Relaxed surfaces of Ti4Ru7As6 (Im-3m)

Miller indices refer to the conventional cell with roughly a = 8.0 Å. A slab's termination, or an adsorbate's site, needn't be the most stable one. Unless it was free, the lattice is the bulk crystal's, which may come from another functional.

A (211) slab (24 As, 28 Ru and 16 Ti atoms), relaxed in r2SCAN with the first 22 atoms held:
68
Lattice="6.8997 0 0 0 11.2671 0 0 0 27.7102" pbc="T T F"
Ru 2.3 0 12.229
Ti 5.75 0 12.229
Ru 5.75 2.817 12.229
Ti 5.75 5.634 12.229
Ru 5.75 8.45 12.229
Ru 1.15 4.225 13.042
Ru 1.15 7.042 13.042
As 0.871 1.75 13.239
As 0.871 9.517 13.239
As 3.171 5.634 13.461
Ti 3.45 2.817 13.855
Ti 3.45 8.45 13.855
As 3.728 0 14.249
As 6.028 3.884 14.471
As 6.028 7.383 14.471
Ru 5.75 1.408 14.668
Ru 5.75 9.859 14.668
Ti 1.15 0 15.481
Ru 1.15 2.817 15.481
Ti 1.15 5.634 15.481
Ru 4.6 5.634 15.481
Ru 1.15 8.45 15.481
As 5.829 11.243 7.643
As 1.43 3.825 7.688
Ti 5.788 2.656 7.805
As 1.449 7.527 7.752
Ru 1.138 1.421 8.372
Ru 1.16 9.948 8.385
Ru 3.368 2.819 8.893
Ru 3.289 8.483 9.041
Ru 0.188 5.633 9.115
Ti 2.957 5.658 9.086
Ti 3.371 11.223 9.2
As 5.397 7.374 9.732
Ru 5.694 1.416 9.799
Ru 5.697 9.898 9.802
As 5.36 4.056 9.916
As 0.803 0.031 10.328
Ti 0.951 3.171 10.29
Ti 1.019 8.169 10.277
As 1.395 5.659 11.114
As 3.679 1.799 11.234
As 3.708 9.475 11.283
Ru 3.417 4.219 11.359
Ru 3.487 7.032 11.38
Ru 3.413 1.399 16.331
As 3.192 3.841 16.427
Ru 3.483 9.853 16.352
As 3.221 7.432 16.476
As 5.505 0.026 16.596
Ti 5.881 2.535 17.434
As 6.096 5.665 17.383
Ti 5.948 8.804 17.42
As 1.539 9.69 17.794
Ru 1.203 4.264 17.908
Ru 1.206 7.05 17.911
As 1.503 1.741 17.978
Ti 3.529 5.59 18.51
Ti 3.942 0.024 18.624
Ru 6.711 -0.001 18.595
Ru 3.61 2.849 18.67
Ru 3.532 8.452 18.817
Ru 5.739 4.314 19.325
Ru 5.762 7.055 19.338
Ti 1.111 8.29 19.905
As 5.45 1.893 19.959
As 5.469 9.459 20.022
As 1.071 5.61 20.068

A (211) slab (24 As, 28 Ru and 16 Ti atoms), relaxed in r2SCAN with the first 24 atoms held:
68
Lattice="6.8997 0 0 0 11.2671 0 0 0 27.3161" pbc="T T F"
Ru 1.15 1.408 11.416
Ru 1.15 9.859 11.416
Ti 3.45 0 12.229
Ru 3.45 2.817 12.229
Ru 0 5.634 12.229
Ti 3.45 5.634 12.229
Ru 3.45 8.45 12.229
Ru 5.75 1.408 13.042
Ru 5.75 9.859 13.042
As 5.471 3.884 13.239
As 5.471 7.383 13.239
As 0.871 0 13.461
Ti 1.15 2.817 13.855
Ti 1.15 8.45 13.855
As 1.429 5.634 14.249
As 3.728 1.75 14.471
As 3.728 9.517 14.471
Ru 3.45 4.225 14.668
Ru 3.45 7.042 14.668
Ru 2.3 0 15.481
Ti 5.75 0 15.481
Ru 5.75 2.817 15.481
Ti 5.75 5.634 15.481
Ru 5.75 8.45 15.481
As 3.713 5.634 7.483
As 6.064 1.814 7.668
As 6.064 9.453 7.668
Ti 3.612 3.01 7.81
Ti 3.612 8.257 7.81
Ru 5.815 4.25 8.381
Ru 5.815 7.017 8.381
Ru 1.074 2.856 8.936
Ru 1.074 8.411 8.936
Ti 0.653 0 9.091
Ru 4.768 0 9.128
Ti 1.209 5.634 9.172
Ru 3.414 4.255 9.796
Ru 3.414 7.012 9.796
As 3.046 1.599 9.9
As 3.046 9.668 9.9
Ti 5.58 2.472 10.287
As 5.423 5.634 10.329
Ti 5.58 8.795 10.287
As 6.002 0 11.121
As 1.392 3.839 11.254
As 1.392 7.428 11.254
Ru 1.127 4.232 16.337
Ru 1.127 7.036 16.337
As 0.896 1.783 16.442
As 0.896 9.484 16.442
As 3.199 5.634 16.604
As 3.834 0 17.376
Ti 3.591 3.084 17.44
Ti 3.591 8.183 17.44
Ru 5.805 1.399 17.887
As 6.094 3.93 17.935
As 6.094 7.338 17.935
Ru 5.805 9.868 17.887
Ti 1.379 0 18.493
Ti 1.606 5.634 18.613
Ru 4.394 5.634 18.597
Ru 1.304 2.789 18.676
Ru 1.304 8.478 18.676
Ru 3.48 1.369 19.33
Ru 3.48 9.898 19.33
As 5.799 0 19.945
As 3.133 3.784 19.945
As 3.133 7.483 19.945

A (111) slab (30 As, 35 Ru and 20 Ti atoms), relaxed in r2SCAN with the first 31 atoms held:
85
Lattice="11.2671 0 0 5.6336 9.7576 0 0 0 25.3282" pbc="T T F"
Ru 0 0 11.078
As 5.634 1.232 11.95
As 3.884 4.263 11.95
As 7.383 4.263 11.95
Ti 2.817 1.626 12.228
Ti 8.45 1.626 12.228
Ru 9.859 4.066 12.228
Ru 12.676 4.066 12.228
Ti 5.634 6.505 12.228
Ru 8.45 6.505 12.228
Ti 11.267 6.505 12.228
Ru 14.084 6.505 12.228
Ru 9.859 8.944 12.228
Ru 12.676 8.944 12.228
As 11.267 2.02 12.507
As 7.383 8.747 12.507
As 15.151 8.747 12.507
Ru 5.634 3.253 13.378
As 11.267 4.485 14.25
As 9.517 7.515 14.25
As 13.017 7.515 14.25
Ti 0 0 14.528
Ru 2.817 0 14.528
Ti 5.634 0 14.528
Ru 8.45 0 14.528
Ru 1.408 2.439 14.528
Ru 9.859 2.439 14.528
Ti 2.817 4.879 14.528
Ti 8.45 4.879 14.528
Ru 4.225 7.318 14.528
Ru 7.042 7.318 14.528
As 11.267 4.402 7.067
As 9.446 7.556 7.067
As 13.088 7.556 7.067
As 3.847 2.221 7.666
As 7.42 2.221 7.666
As 5.634 5.315 7.666
Ru 9.949 2.384 7.77
Ru 12.585 2.384 7.77
Ru 7.04 7.424 7.77
Ru 15.495 7.424 7.77
Ru 8.358 9.707 7.77
Ru 14.177 9.707 7.77
Ti 8.678 5.01 7.942
Ti 13.856 5.01 7.942
Ti 11.267 9.495 7.942
Ti 0 0 8.021
Ru 11.267 6.505 8.83
Ti 5.634 3.253 9.208
Ti 11.267 3.576 9.615
Ti 8.731 7.969 9.615
Ti 13.803 7.969 9.615
As 1.79 1.034 9.767
As 9.477 1.034 9.767
As 5.634 7.69 9.767
Ru 4.24 0.84 9.879
Ru 7.027 0.84 9.879
Ru 2.847 3.252 9.879
Ru 8.42 3.252 9.879
Ru 4.24 5.666 9.879
Ru 7.027 5.666 9.879
As 9.548 5.512 10.284
As 12.986 5.512 10.284
As 11.267 8.49 10.284
As 3.848 2.222 14.701
As 7.419 2.222 14.701
As 5.634 5.314 14.701
Ru 11.267 6.505 15.664
Ti 5.634 3.253 16.441
Ti 11.267 3.126 16.574
Ti 8.341 8.195 16.574
Ti 14.193 8.195 16.574
Ru 4.329 0.838 16.667
Ru 6.938 0.838 16.667
Ru 2.89 3.33 16.667
Ru 8.377 3.33 16.667
Ru 4.195 5.59 16.667
Ru 7.072 5.59 16.667
As 1.899 1.096 16.766
As 9.368 1.096 16.766
As 5.634 7.565 16.766
As 9.44 5.45 17.208
As 13.094 5.45 17.208
As 11.267 8.615 17.208
Ru 0 0 17.403

A (321) slab (30 As, 35 Ru and 20 Ti atoms), relaxed in r2SCAN with the first 37 atoms held:
85
Lattice="6.8997 0 0 -2.2999 17.2108 0 0 0 26.5564" pbc="T T F"
As 6.028 0.68 11.093
Ru 1.15 8.913 11.222
Ru -1.15 13.215 11.222
As 3.728 4.536 11.609
Ru 5.75 3.073 11.754
Ti 3.45 7.376 11.754
Ru 1.15 11.679 11.754
Ti -1.15 15.981 11.754
Ru 2.3 15.981 11.754
As 3.171 10.217 11.899
Ru 1.15 1.537 12.286
Ru 5.75 5.839 12.286
As 0.871 14.072 12.415
As -0.871 8.308 12.561
Ti 1.15 4.303 12.819
Ti 3.45 12.908 12.819
As 3.171 0.298 13.077
As -0.871 11.744 13.222
Ru 3.45 2.766 13.351
Ru 1.15 7.069 13.351
As 3.728 15.6 13.738
Ti 5.75 1.229 13.883
Ru 3.45 5.532 13.883
Ti 1.15 9.835 13.883
Ru 4.6 9.835 13.883
Ru -1.15 14.137 13.883
As 5.471 4.07 14.029
Ru 1.15 12.601 14.416
Ru -1.15 16.903 14.416
As 3.171 7.926 14.545
As 1.429 2.161 14.69
Ti 5.75 6.761 14.948
Ti 1.15 15.367 14.948
As 3.171 11.362 15.206
As 1.429 5.597 15.351
Ru 3.45 0.922 15.48
Ru 3.45 13.83 15.48
As -1.075 16.817 7.239
Ru 1.202 15.473 7.829
Ti 1.439 2.248 7.904
As 3.847 3.431 7.976
Ru 3.482 0.906 8.215
Ru 3.116 13.97 8.276
As -1.492 12.593 8.71
Ti 3.512 16.455 8.727
As 3.734 6.917 8.925
Ru 5.665 2.111 9.046
Ru -1.179 15.104 9.201
As 1.468 10.558 9.345
Ti 1.026 13.13 9.444
Ru 1.136 0.633 9.619
Ru 2.464 4.831 9.692
Ti 5.379 4.966 9.755
Ru 3.589 9.188 9.8
As 0.814 16.375 9.926
As 0.746 3.156 10.236
Ru 5.661 7.656 10.221
Ru 3.451 11.962 10.186
Ti 3.283 2.224 10.421
Ti -1.061 10.5 10.409
As 3.695 14.411 10.535
As 0.883 6.449 10.764
Ru -0.103 3.697 15.842
As -0.855 9.53 15.785
Ti 3.775 3.75 15.851
Ru 1.15 8.046 15.975
As -1.473 15.187 16.098
Ru 3.407 16.605 16.093
Ti -1.012 12.565 16.375
Ru 3.556 6.488 16.451
Ru 1.172 10.735 16.574
Ti 1.219 0.475 16.743
As 5.498 1.772 16.702
As 1.535 13.236 16.849
Ti 3.334 9.071 17.088
As 5.501 5.352 17.345
Ru 5.676 7.818 17.391
As 1.318 16.491 17.485
Ru 3.577 11.875 17.638
Ti 3.719 14.412 17.889
Ru -0.169 14.498 17.869
Ru -1.227 10.513 17.976
As 1.016 8.878 18.396
Ti 0.826 11.628 18.757
As -1.516 12.818 19.223

A (110) slab (12 As, 14 Ru and 8 Ti atoms), relaxed in r2SCAN with the first 15 atoms held:
34
Lattice="6.8997 0 0 -2.2999 6.5051 0 0 0 24.5587" pbc="T T F"
Ru 5.75 0.813 10.167
Ru -1.15 5.692 10.167
Ti 3.45 0 11.575
As 0.871 1.232 11.575
Ti -1.15 3.253 11.575
Ru 2.3 3.253 11.575
As 3.728 5.273 11.575
Ru 5.75 0.813 12.984
Ru -1.15 5.692 12.984
As 3.728 2.242 13.325
As 0.871 4.263 13.325
Ru 3.45 0 14.392
Ti 1.15 1.626 14.392
Ru -1.15 3.253 14.392
Ti 3.45 4.879 14.392
As 5.443 1.03 7.597
Ru 3.292 2.551 7.643
Ru 1.308 3.954 7.643
As -0.843 5.475 7.597
Ti 1.054 1.491 8.555
Ti 3.546 5.014 8.555
Ru 3.45 0 8.853
Ru -1.15 3.253 8.853
As 3.724 2.246 9.92
As 0.876 4.259 9.92
As 5.458 1.019 15.408
As -0.859 5.486 15.408
Ru 3.44 2.446 15.893
Ru 1.16 4.059 15.893
Ti 3.45 0 16.847
Ti -1.15 3.253 16.847
Ru 0 0 16.861
As 1.383 1.956 17.269
As 3.217 4.549 17.269
